Relaxed surfaces of Mn3Al (P63/mmc)

Miller indices refer to the conventional cell with roughly a = 5.4 Å, c = 4.3 Å. A slab's termination, or an adsorbate's site, needn't be the most stable one. Unless it was free, the lattice is the bulk crystal's, which may come from another functional.

A (10-10) slab (6 Al and 18 Mn atoms, net moment 23.5 μB), relaxed in r2SCAN:
24
Lattice="4.4072 0 0 0 5.4527 0 0 0 27.2125" pbc="T T F"
Mn 1.102 0.018 7.169
Al 1.102 2.747 7.196
Mn 3.305 1.291 7.985
Mn 3.305 3.949 8.05
Mn 1.102 1.476 9.582
Mn 1.102 4.173 9.579
Mn 3.305 5.433 10.391
Al 3.305 2.731 10.456
Al 1.102 0.179 11.965
Mn 1.102 2.94 12.012
Mn 3.305 1.428 12.843
Mn 3.305 4.186 12.833
Mn 1.102 1.62 14.379
Mn 1.102 4.377 14.369
Al 3.305 0.173 15.248
Mn 3.305 2.865 15.2
Mn 1.102 0.372 16.821
Al 1.102 3.074 16.757
Mn 3.305 1.633 17.633
Mn 3.305 4.33 17.631
Mn 1.102 1.856 19.162
Mn 1.102 4.514 19.228
Mn 3.305 0.335 20.044
Al 3.305 3.058 20.017

A (20-21) slab (12 Al and 36 Mn atoms, net moment 45.8 μB), relaxed in r2SCAN:
48
Lattice="5.4527 0 0 -2.55 10.0461 0 0 0 25.1522" pbc="T T F"
Al 0.133 0.589 7.14
Mn 2.833 0.558 7.138
Mn -0.856 5.508 7.159
Mn 1.87 5.586 7.266
Mn 1.348 2.913 7.405
Al 0.255 7.922 7.393
Mn 2.992 7.971 7.374
Mn 4.094 2.882 7.505
Mn 2.953 4.397 9.235
Mn 1.625 9.467 9.217
Al 0.216 4.391 9.32
Mn -1.091 9.426 9.267
Mn -1.267 6.76 9.512
Mn 1.449 6.78 9.535
Mn -0.054 1.734 9.614
Al 2.674 1.744 9.578
Mn 2.925 8.292 11.349
Mn 1.47 3.266 11.413
Mn 4.173 3.265 11.377
Al 0.173 8.292 11.369
Al 2.724 5.623 11.643
Mn 1.271 0.592 11.669
Mn 3.976 0.592 11.663
Mn -0.026 5.626 11.692
Mn 0.026 2.108 13.46
Al 2.729 2.111 13.509
Mn -1.271 7.142 13.483
Mn 1.477 7.142 13.489
Mn 3.982 4.468 13.739
Mn 1.28 4.469 13.776
Mn -0.022 9.487 13.803
Al 2.73 9.488 13.783
Mn 0.054 6 15.538
Mn 1.267 0.973 15.64
Mn 4.004 0.954 15.617
Al 2.779 5.99 15.574
Al -0.216 3.343 15.832
Mn 2.5 3.337 15.917
Mn 1.278 8.313 15.936
Mn -1.459 8.354 15.886
Mn 1.359 4.852 17.647
Mn 4.105 4.821 17.748
Mn -0.089 9.809 17.778
Al 2.648 9.858 17.759
Mn 3.583 2.147 17.886
Mn 0.856 2.226 17.993
Al -0.133 7.144 18.012
Mn 2.62 7.176 18.014

A (11-20) slab (8 Al and 24 Mn atoms, net moment 31.5 μB), relaxed in r2SCAN with the first 16 atoms held:
32
Lattice="4.4072 0 0 0 9.342 0 0 0 24.1449" pbc="T T F"
Mn 1.102 0.868 9.991
Mn 3.305 3.803 9.953
Mn 1.102 5.539 9.953
Mn 3.305 8.474 9.991
Mn 3.305 1.489 11.379
Al 1.102 3.192 11.379
Al 3.305 6.15 11.379
Mn 1.102 7.853 11.379
Mn 1.102 0.868 12.766
Mn 3.305 3.803 12.804
Mn 1.102 5.539 12.804
Mn 3.305 8.474 12.766
Al 3.305 1.479 14.192
Mn 1.102 3.182 14.192
Mn 3.305 6.16 14.192
Al 1.102 7.863 14.192
Mn 3.305 3.73 7.148
Mn 1.102 5.612 7.148
Mn 1.102 0.929 7.156
Mn 3.305 8.413 7.156
Mn 1.102 3.192 8.537
Mn 3.305 6.15 8.537
Al 3.305 1.446 8.572
Al 1.102 7.896 8.572
Mn 1.102 0.86 15.627
Mn 3.305 3.817 15.611
Mn 1.102 5.525 15.611
Mn 3.305 8.482 15.627
Mn 3.305 1.506 16.979
Al 1.102 3.258 16.971
Al 3.305 6.084 16.971
Mn 1.102 7.836 16.979

A (30-31) slab (16 Al and 48 Mn atoms, net moment 62 μB), relaxed in r2SCAN:
64
Lattice="5.4527 0 0 -2.55 14.0727 0 0 0 25.6757" pbc="T T F"
Mn 2.988 11.551 7.14
Al 0.239 11.519 7.156
Mn -0.892 9.092 7.253
Mn 1.816 9.209 7.337
Mn 1.33 6.574 7.865
Al 0.113 4.223 7.974
Mn 2.822 4.197 7.959
Mn 4.087 6.542 7.986
Mn 0.01 1.601 8.609
Al 2.741 1.572 8.661
Mn -0.998 13.293 8.727
Mn 1.682 13.294 8.689
Mn -1.25 10.694 9.419
Mn 1.437 10.69 9.438
Al 0.202 8.315 9.55
Mn 2.939 8.31 9.457
Mn 1.433 3.351 10.242
Mn 4.148 3.388 10.189
Mn -0.064 5.732 10.24
Al 2.664 5.734 10.195
Mn 1.286 0.765 10.902
Mn 4.013 0.77 10.905
Mn 2.946 12.478 10.943
Al 0.196 12.476 10.998
Mn -1.284 7.509 11.739
Mn -0.021 9.882 11.725
Al 2.733 9.88 11.659
Mn 1.473 7.514 11.775
Mn 1.266 4.902 12.435
Mn 3.958 4.901 12.429
Mn 0.023 2.547 12.469
Al 2.719 2.536 12.492
Mn -1.266 11.661 13.241
Mn 1.495 11.662 13.246
Mn -0.023 14.015 13.206
Al 2.734 14.027 13.184
Mn -1.473 9.048 13.901
Mn 1.284 9.054 13.936
Mn 0.021 6.68 13.951
Al 2.719 6.683 14.016
Al -0.196 4.087 14.678
Mn 2.507 4.085 14.733
Mn 1.264 1.725 14.774
Mn 3.99 1.72 14.771
Mn 0.064 10.831 15.435
Mn -1.433 13.211 15.434
Al 2.789 10.829 15.481
Mn 1.305 13.175 15.487
Al -0.202 8.248 16.126
Mn 4.015 5.872 16.238
Mn 2.514 8.253 16.219
Mn 1.25 5.869 16.257
Mn 0.998 3.27 16.949
Al 5.262 0.918 17.015
Mn 3.771 3.269 16.986
Mn 2.54 0.889 17.067
Mn 1.366 10.021 17.69
Al -0.113 12.34 17.702
Mn 2.631 12.365 17.716
Mn -1.33 9.989 17.811
Mn 3.637 7.353 18.338
Mn 0.892 7.471 18.422
Al -0.239 5.043 18.52
Mn 2.465 5.011 18.536

A (10-11) slab (8 Al and 24 Mn atoms, net moment 30.1 μB), relaxed in r2SCAN:
32
Lattice="5.4527 0 0 -2.55 6.5309 0 0 0 26.7003" pbc="T T F"
Mn -0.974 6.328 7.246
Mn 1.743 6.36 7.305
Mn 0.029 1.959 8.159
Al 2.745 1.951 8.162
Al 0.215 4.532 8.742
Mn 2.947 4.537 8.742
Mn 1.269 0.174 9.811
Mn 3.993 0.155 9.82
Mn 1.481 2.784 10.398
Mn 4.193 2.776 10.387
Mn -0.024 4.91 11.444
Al 2.727 4.923 11.431
Mn 0.021 1.026 12.012
Al 2.725 1.012 12.026
Mn 3.99 3.159 13.037
Mn 1.274 3.15 13.052
Mn -1.274 5.773 13.648
Mn 1.463 5.763 13.664
Al -0.175 1.379 14.674
Mn 2.529 1.365 14.689
Mn 0.024 4.013 15.257
Al 2.726 4 15.269
Mn -1.481 6.138 16.302
Mn 1.26 6.146 16.313
Mn 1.281 2.218 16.889
Mn 4.01 2.236 16.88
Al -0.215 4.39 17.959
Mn 2.506 4.385 17.959
Mn 2.521 0.432 18.542
Al 5.258 0.44 18.538
Mn 3.709 2.562 19.395
Mn 0.974 2.594 19.454

A (21-30) slab (12 Al and 36 Mn atoms, net moment 48.3 μB), relaxed in r2SCAN:
48
Lattice="4.4072 0 0 0 14.2926 0 0 0 24.7263" pbc="T T F"
Mn 1.102 9.74 7.211
Mn 1.102 2.43 7.267
Mn 3.305 7.904 7.492
Al 3.305 0.788 7.561
Mn 1.102 5.242 7.997
Al 1.102 12.333 8.094
Mn 3.305 3.473 8.321
Mn 3.305 10.623 8.355
Mn 1.102 0.496 9.013
Mn 1.102 7.709 8.997
Al 3.305 6.013 9.341
Mn 3.305 13.117 9.318
Al 1.102 3.146 9.904
Mn 1.102 10.286 9.926
Mn 3.305 1.479 10.211
Mn 3.305 8.588 10.219
Mn 1.102 12.814 10.842
Mn 1.102 5.704 10.858
Mn 3.305 4.007 11.168
Al 3.305 11.173 11.163
Mn 1.102 1.116 11.718
Al 1.102 8.252 11.752
Mn 3.305 13.729 12.021
Mn 3.305 6.602 12.078
Mn 1.102 3.665 12.648
Mn 1.102 10.83 12.705
Al 3.305 2.014 12.975
Mn 3.305 9.15 13.008
Mn 1.102 6.26 13.558
Al 1.102 13.387 13.563
Mn 3.305 4.562 13.868
Mn 3.305 11.745 13.884
Mn 1.102 1.679 14.507
Mn 1.102 8.788 14.516
Al 3.305 7.121 14.822
Mn 3.305 14.273 14.801
Al 1.102 4.254 15.385
Mn 1.102 11.442 15.408
Mn 3.305 2.558 15.729
Mn 3.305 9.77 15.713
Mn 1.102 6.794 16.405
Mn 1.102 13.936 16.371
Al 3.305 12.226 16.633
Mn 3.305 5.025 16.729
Mn 1.102 2.363 17.234
Al 1.102 9.479 17.166
Mn 3.305 0.527 17.515
Mn 3.305 7.836 17.459

A (21-31) slab (14 Al and 42 Mn atoms, net moment 53.9 μB), relaxed in r2SCAN:
56
Lattice="7.0111 0 0 -3.4535 9.735 0 0 0 25.8477" pbc="T T F"
Mn 1.465 5.585 7.215
Al 6.64 0.743 7.269
Mn 1.481 8.449 7.663
Mn -0.263 3.442 7.759
Mn 4.4 2.175 7.968
Mn -0.737 7.038 8.043
Al 2.719 0.069 8.535
Mn 4.513 4.949 8.51
Al 2.261 3.637 8.826
Mn -3.011 8.488 8.784
Mn 2.455 6.438 9.383
Mn 0.711 1.565 9.464
Mn 5.325 0.339 9.699
Mn 0.085 5.165 9.652
Mn 0.337 7.918 10.247
Al 5.565 3.047 10.258
Al -2.03 6.673 10.536
Mn 3.229 1.796 10.553
Mn 3.428 4.543 11.118
Mn -1.764 9.384 11.072
Mn 1.087 3.316 11.382
Mn 2.88 8.177 11.352
Mn 6.561 1.163 11.932
Al 1.334 6.024 11.916
Mn -1.027 4.784 12.245
Al 0.742 9.668 12.236
Mn 4.454 2.643 12.781
Mn -0.792 7.517 12.8
Mn 2.092 1.417 13.047
Mn 3.857 6.291 13.066
Mn 2.327 4.15 13.602
Al -2.895 9.001 13.611
Al -0.033 2.91 13.932
Mn 1.75 7.771 13.916
Mn 5.432 0.757 14.496
Mn 0.214 5.618 14.465
Mn 4.884 4.391 14.729
Mn -0.39 9.286 14.776
Al 3.33 2.261 15.311
Mn -1.928 7.139 15.295
Mn 0.964 1.016 15.601
Al 2.746 5.887 15.59
Mn 2.987 8.595 16.149
Mn 1.215 3.769 16.195
Mn 0.589 7.369 16.384
Mn 5.856 2.496 16.465
Al -0.961 5.297 17.022
Mn 4.311 0.447 17.063
Mn 3.798 3.985 17.338
Al -1.419 8.865 17.313
Mn 2.037 1.896 17.804
Mn 3.911 6.759 17.88
Mn 1.563 5.492 18.089
Mn 6.83 0.485 18.184
Mn -0.165 3.349 18.633
Al 1.672 8.191 18.579

A (11-21) slab (10 Al and 30 Mn atoms, net moment 37.8 μB), relaxed in r2SCAN:
40
Lattice="7.0111 0 0 0.7872 6.9668 0 0 0 24.9826" pbc="T T F"
Mn 4.394 2.68 7.181
Mn 1.348 6.2 7.221
Al 2.802 0.563 7.277
Mn 6.683 4.12 7.265
Mn 0.623 1.792 8.238
Mn 5.319 0.416 8.29
Al 2.234 3.932 8.285
Mn 4.535 5.215 8.308
Mn 7.106 5.21 9.547
Mn 3.172 1.735 9.621
Al 5.562 2.999 9.572
Mn 2.469 6.478 9.567
Mn 6.579 0.756 10.672
Mn 1.074 2.976 10.692
Mn 3.428 4.259 10.731
Al 4.971 6.442 10.696
Mn 2.084 0.698 11.921
Mn 4.464 1.982 11.898
Mn 5.966 4.195 11.947
Al 1.333 5.468 11.916
Mn 2.345 3.23 13.036
Al 6.979 1.957 13.066
Mn 3.847 5.443 13.084
Mn 6.227 6.727 13.062
Al 3.341 0.983 14.286
Mn 4.883 3.166 14.251
Mn 7.237 4.449 14.291
Mn 1.733 6.669 14.311
Mn 5.842 0.947 15.416
Mn 1.205 2.215 15.435
Al 2.75 4.426 15.411
Mn 5.139 5.69 15.361
Mn 2.205 0.042 16.693
Mn 3.777 2.21 16.675
Al 6.077 3.493 16.697
Mn 0.677 5.633 16.744
Mn 1.628 3.305 17.718
Al 5.509 6.862 17.706
Mn 6.963 1.225 17.762
Mn 3.917 4.745 17.801
